Relaxed structures: P-3m1 Sc2C(0001) on I41/amd BaCu2O2(100)

6 cells of Sc2C(0001) on 1 of BaCu2O2(100), with [1-100] along [010]; the film is strained by +0.6% and −1.1% in the plane and +0.3% along its normal. The learned potential PET-MAD placed the film on the substrate, for up to three pairs of terminations. DFT then relaxed up to 6 Å on each side of the interface, with the rest of the substrate held and the rest of the film rigid, and the same atoms of each slab alone.

The interface (14 Ba, 18 C, 28 Cu, 28 O and 36 Sc atoms), relaxed in r2SCAN+rVV10:
124
Lattice="5.6927 0 0 0 10.027 0 0 0 48" pbc="T T F"
Cu 0.001 0.517 7.094
Ba 2.846 2.363 7.463
O 5.691 2.365 7.475
Ba 0.003 5.028 7.477
Cu 1.424 8.655 7.492
Cu 4.264 8.655 7.496
O 2.842 4.833 7.636
O 5.691 7.541 7.635
O 2.844 9.768 7.673
Cu 2.846 6.012 8.995
Cu 5.692 1.603 9.213
O 2.845 2.545 10.316
Cu 1.413 3.698 10.313
Cu 4.274 3.699 10.312
O 5.691 4.87 10.326
O 2.847 7.3 10.319
O 5.69 0.151 10.394
Ba 0 7.489 10.362
Ba 2.847 9.96 10.374
Cu 0 1.253 11.817
Cu 2.846 6.267 11.817
O 0 2.403 13.24
Ba 2.846 2.507 13.24
Ba 0 5.013 13.24
O 2.846 5.117 13.24
O 0 7.624 13.24
Cu 1.423 8.774 13.24
Cu 4.269 8.774 13.24
O 2.846 9.923 13.24
Cu 0 1.253 14.663
Cu 2.846 6.267 14.663
Ba 2.846 0 16.086
O 0 0.104 16.086
O 2.846 2.61 16.086
Cu 1.423 3.76 16.086
Cu 4.269 3.76 16.086
O 0 4.91 16.086
O 2.846 7.417 16.086
Ba 0 7.52 16.086
Cu 0 1.253 17.509
Cu 2.846 6.267 17.509
O 0 2.403 18.932
Ba 2.846 2.507 18.932
Ba 0 5.013 18.932
O 2.846 5.117 18.932
O 0 7.624 18.932
Cu 1.423 8.774 18.932
Cu 4.269 8.774 18.932
O 2.846 9.923 18.932
Cu 5.647 1.246 20.366
Cu 2.813 6.159 20.477
Ba 5.632 7.432 21.621
O 5.603 0.037 21.719
Cu 4.366 3.755 21.74
O 0.131 4.813 21.739
Ba 2.675 10.005 21.717
O 2.977 2.581 21.818
Cu 1.516 3.638 21.764
O 2.72 7.298 21.92
Cu 5.396 9.627 23.615
Cu 3.228 7.748 23.783
Ba 0.861 5.221 24.44
Ba 3.708 2.469 24.546
Cu 1.476 8.889 25.125
Cu 5.119 7.76 25.226
Cu 3.691 9.56 25.319
O 1.98 2.679 26.419
O 4.832 4.174 26.351
O 4.659 1.018 26.465
O 1.907 5.79 26.554
Sc 2.743 7.454 27.429
Sc 0.064 2.62 27.476
Sc 2.897 4.26 27.517
Sc 5.603 9.435 27.518
Sc 2.862 1.072 27.574
Sc 0.032 5.818 27.559
C 0.951 7.617 28.786
C 3.797 9.286 28.811
C 0.947 0.913 28.852
C 3.813 5.949 28.861
C 3.793 2.597 28.963
C 0.942 4.26 28.955
Sc 4.743 7.627 29.934
Sc 1.904 9.261 29.937
Sc 4.745 0.934 30.032
Sc 1.901 5.944 30.017
Sc 1.883 2.606 30.058
Sc 4.734 4.267 30.052
Sc 0.961 0.926 33.119
Sc 3.807 2.597 33.119
Sc 0.961 4.268 33.119
Sc 3.807 5.939 33.119
Sc 0.961 7.61 33.119
Sc 3.807 9.281 33.119
C 4.753 0.925 34.356
C 1.907 2.596 34.356
C 4.753 4.267 34.356
C 1.907 5.938 34.356
C 4.753 7.609 34.356
C 1.907 9.281 34.356
Sc 2.852 0.928 35.59
Sc 0.006 2.599 35.59
Sc 2.852 4.27 35.59
Sc 0.006 5.942 35.59
Sc 2.852 7.613 35.59
Sc 0.006 9.284 35.59
Sc 0.949 0.889 38.608
Sc 3.796 2.56 38.608
Sc 0.949 4.231 38.608
Sc 3.796 5.903 38.608
Sc 0.949 7.574 38.608
Sc 3.796 9.245 38.608
C 4.741 0.888 39.88
C 1.895 2.56 39.88
C 4.741 4.231 39.88
C 1.895 5.902 39.88
C 4.741 7.573 39.88
C 1.895 9.244 39.88
Sc 2.842 0.89 41.046
Sc 5.688 2.562 41.046
Sc 2.842 4.233 41.046
Sc 5.688 5.904 41.046
Sc 2.842 7.575 41.046
Sc 5.688 9.246 41.046

The strained slab of P-3m1 Sc2C(0001) alone (18 C and 36 Sc atoms), relaxed in r2SCAN+rVV10:
54
Lattice="5.6927 0 0 0 10.027 0 0 0 26.88" pbc="T T F"
Sc 3.241 0.94 6.778
Sc 0.395 2.611 6.778
Sc 3.241 4.282 6.778
Sc 0.395 5.954 6.778
Sc 3.241 7.625 6.778
Sc 0.395 9.296 6.778
C 1.34 0.94 7.876
C 4.187 2.611 7.875
C 1.34 4.282 7.875
C 4.187 5.954 7.876
C 1.34 7.625 7.876
C 4.187 9.296 7.876
Sc 5.136 0.94 9.207
Sc 2.29 2.611 9.207
Sc 5.136 4.283 9.207
Sc 2.29 5.954 9.207
Sc 5.136 7.625 9.207
Sc 2.29 9.296 9.207
Sc 1.391 0.942 12.176
Sc 4.237 2.613 12.176
Sc 1.391 4.284 12.176
Sc 4.237 5.955 12.176
Sc 1.391 7.626 12.176
Sc 4.237 9.297 12.176
C 5.183 0.941 13.413
C 2.337 2.612 13.413
C 5.183 4.283 13.413
C 2.337 5.955 13.413
C 5.183 7.626 13.413
C 2.337 9.297 13.413
Sc 3.283 0.944 14.647
Sc 0.436 2.615 14.647
Sc 3.283 4.287 14.647
Sc 0.436 5.958 14.647
Sc 3.283 7.629 14.647
Sc 0.436 9.3 14.647
Sc 1.379 0.905 17.665
Sc 4.226 2.577 17.665
Sc 1.379 4.248 17.665
Sc 4.226 5.919 17.665
Sc 1.379 7.59 17.665
Sc 4.226 9.261 17.665
C 5.171 0.905 18.937
C 2.325 2.576 18.937
C 5.171 4.247 18.937
C 2.325 5.918 18.937
C 5.171 7.589 18.937
C 2.325 9.261 18.937
Sc 3.272 0.907 20.103
Sc 0.425 2.578 20.103
Sc 3.272 4.249 20.103
Sc 0.425 5.92 20.103
Sc 3.272 7.591 20.103
Sc 0.425 9.262 20.103
